Relaxed surfaces of MgCdO2 (R-3m)

Miller indices refer to the conventional cell with roughly a = 3.1 Å, c = 15.7 Å. A slab's termination, or an adsorbate's site, needn't be the most stable one. Unless it was free, the lattice is the bulk crystal's, which may come from another functional.

A (10-14) slab (4 Cd, 4 Mg and 8 O atoms), relaxed in r2SCAN+rVV10:
16
Lattice="3.1284 0 0 0 6.3526 0 0 0 21.2531" pbc="T T F"
Cd 1.564 1.606 7.211
O 0 3.344 7.208
O 0 6.265 7.342
Mg 1.564 4.821 7.388
O 1.564 4.91 9.441
Mg 0 0.02 9.514
Cd 0 3.153 9.508
O 1.564 1.444 9.591
O 0 0.097 11.662
Mg 1.564 1.521 11.74
Cd 1.564 4.741 11.745
O 0 2.983 11.812
O 1.564 1.628 13.911
Mg 0 3.072 13.865
O 1.564 4.549 14.045
Cd 0 6.288 14.042

A (10-14) slab with H2O added as an adsorbate (8 Cd, 2 H, 8 Mg and 17 O atoms), relaxed in r2SCAN+rVV10 with the first 16 atoms held:
35
Lattice="6.2567 0 0 0 6.3526 0 0 0 21.2531" pbc="T T F"
Cd 1.564 1.606 5.961
Cd 4.693 1.606 5.961
O 0 3.344 5.958
O 3.128 3.344 5.958
Mg 1.564 4.821 6.138
Mg 4.693 4.821 6.138
O 0 6.265 6.092
O 3.128 6.265 6.092
O 1.564 4.91 8.191
O 4.693 4.91 8.191
Mg 0 0.02 8.264
Mg 3.128 0.02 8.264
O 1.564 1.444 8.341
O 4.693 1.444 8.341
Cd 0 3.153 8.258
Cd 3.128 3.153 8.258
O 0.001 0.096 10.41
O 3.127 0.09 10.401
Mg 1.566 1.524 10.487
Mg 4.689 1.523 10.483
Cd 1.56 4.737 10.505
Cd 4.696 4.739 10.5
O 0.002 2.994 10.584
O 3.127 2.993 10.557
O 1.574 1.62 12.621
O 4.672 1.622 12.63
Mg 3.132 3.068 12.596
Mg 6.235 3.002 12.685
O 1.619 4.578 12.842
O 4.691 4.573 12.809
Cd 0.003 6.303 12.766
Cd 3.136 6.303 12.792
H 0.882 4.041 14.435
O 0.182 3.44 14.789
H 5.649 3.998 14.828

A (10-14) slab with H2O added as an adsorbate (8 Cd, 2 H, 8 Mg and 17 O atoms), relaxed in r2SCAN+rVV10 with the first 16 atoms held:
35
Lattice="6.2567 0 0 0 6.3526 0 0 0 21.2531" pbc="T T F"
Cd 1.564 1.606 5.961
Cd 4.693 1.606 5.961
O 0 3.344 5.958
O 3.128 3.344 5.958
Mg 1.564 4.821 6.138
Mg 4.693 4.821 6.138
O 0 6.265 6.092
O 3.128 6.265 6.092
O 1.564 4.91 8.191
O 4.693 4.91 8.191
Mg 0 0.02 8.264
Mg 3.128 0.02 8.264
O 1.564 1.444 8.341
O 4.693 1.444 8.341
Cd 0 3.153 8.258
Cd 3.128 3.153 8.258
O 0.001 0.097 10.425
O 3.127 0.098 10.415
Mg 1.563 1.521 10.489
Mg 4.692 1.525 10.484
Cd 1.558 4.752 10.509
Cd 4.697 4.75 10.498
O 0.006 2.991 10.557
O 3.127 2.996 10.553
O 1.57 1.616 12.63
O 4.68 1.662 12.648
Mg 3.137 3.063 12.604
Mg 6.256 3.068 12.588
O 1.606 4.479 12.842
O 4.702 4.565 12.794
Cd 3.124 6.297 12.784
Cd 6.214 6.35 12.869
H 1.193 4.965 14.372
O 0.793 5.609 15.037
H 0.136 5.119 15.541
